Relaxed point defects in BaSr3Ti4O12 (I4mm)

Each is one defect in a periodic cell, named by the atoms that it adds and removes. Nearby atoms may have rearranged, and its site needn't be the most stable one. Unless it was free, the lattice is the bulk crystal's, which may come from another functional.

One interstitial Zn atom (Ba4O48Sr12Ti16Zn, charge +2), relaxed in r2SCAN:
81
Lattice="-7.8444 7.8444 0 7.8444 7.8444 0 0 7.8444 -7.9273" pbc="T T T"
O -1.958 9.87 -7.888
O 1.931 13.673 -7.888
Ba -7.804 15.688 -7.911
Ba -0.012 15.689 -7.91
O 1.928 17.706 -7.888
O -1.962 21.509 -7.889
O 1.979 9.824 -7.831
O -5.863 13.71 -7.832
O -2.002 13.711 -7.825
O -2.001 17.666 -7.823
Sr -3.886 15.69 -7.33
Ti -1.904 9.834 -6.009
Ti 1.975 13.702 -6.016
O 3.903 13.724 -5.979
Ti 5.941 13.701 -6.006
O 5.859 15.689 -5.98
Ti 1.975 17.678 -6.016
O 3.903 17.653 -5.983
O -0.016 5.876 -5.87
O -0.017 9.812 -5.866
Ti 1.975 9.833 -5.947
O -5.939 11.764 -5.884
O -1.933 11.761 -5.879
O 1.904 11.769 -5.884
O 5.911 11.772 -5.878
Ti -5.869 13.704 -5.948
Ti -1.9 13.699 -5.936
O -0.007 13.715 -5.87
O 1.955 15.688 -5.93
Ti -1.9 17.681 -5.937
O -0.007 17.662 -5.865
O 1.961 7.844 -5.811
O 3.906 9.802 -5.833
O -3.938 13.732 -5.835
O -1.973 15.689 -5.797
Sr 3.958 15.691 -4.507
Sr 0.009 7.846 -3.989
Ba -3.908 11.746 -3.957
Sr -7.824 11.778 -3.989
Sr 0.019 11.76 -3.989
Ba 3.935 11.787 -3.958
Sr 0.048 15.69 -3.992
O 1.902 5.88 -3.878
O -1.975 5.951 -3.912
Sr 3.952 7.847 -3.896
O -1.977 9.738 -3.911
O -5.903 9.781 -3.905
O 1.903 9.81 -3.878
O 5.916 9.808 -3.876
O -1.926 13.725 -3.876
O 1.939 13.753 -3.905
Ti -1.883 5.834 -2.019
Ti 1.998 5.903 -2.007
Ti 1.997 9.79 -2.007
Ti 5.906 9.802 -2.005
Ti -5.935 9.877 -2.027
Ti -1.885 9.858 -2.022
Ti -1.937 13.736 -2.003
Ti 1.909 13.658 -2.027
O -0.004 1.994 -1.935
O -1.97 3.94 -1.914
O 1.935 3.916 -1.911
O -3.945 5.897 -1.889
O -0.025 5.869 -1.944
O 3.91 5.898 -1.915
O -5.901 7.844 -1.942
Zn -3.967 7.843 -1.948
O -2.025 7.843 -1.894
O 1.976 7.845 -1.93
O 5.852 7.845 -1.924
O -3.945 9.789 -1.885
O -0.025 9.818 -1.945
O 3.91 9.792 -1.912
O -1.97 11.749 -1.913
O 1.934 11.773 -1.911
O -0.005 13.691 -1.932
Sr 3.952 7.847 -0.068
Sr 0.02 3.929 -0.006
Sr -3.898 3.956 -0.002
Sr -3.897 11.736 -0.001
Sr 0.019 11.765 -0.006
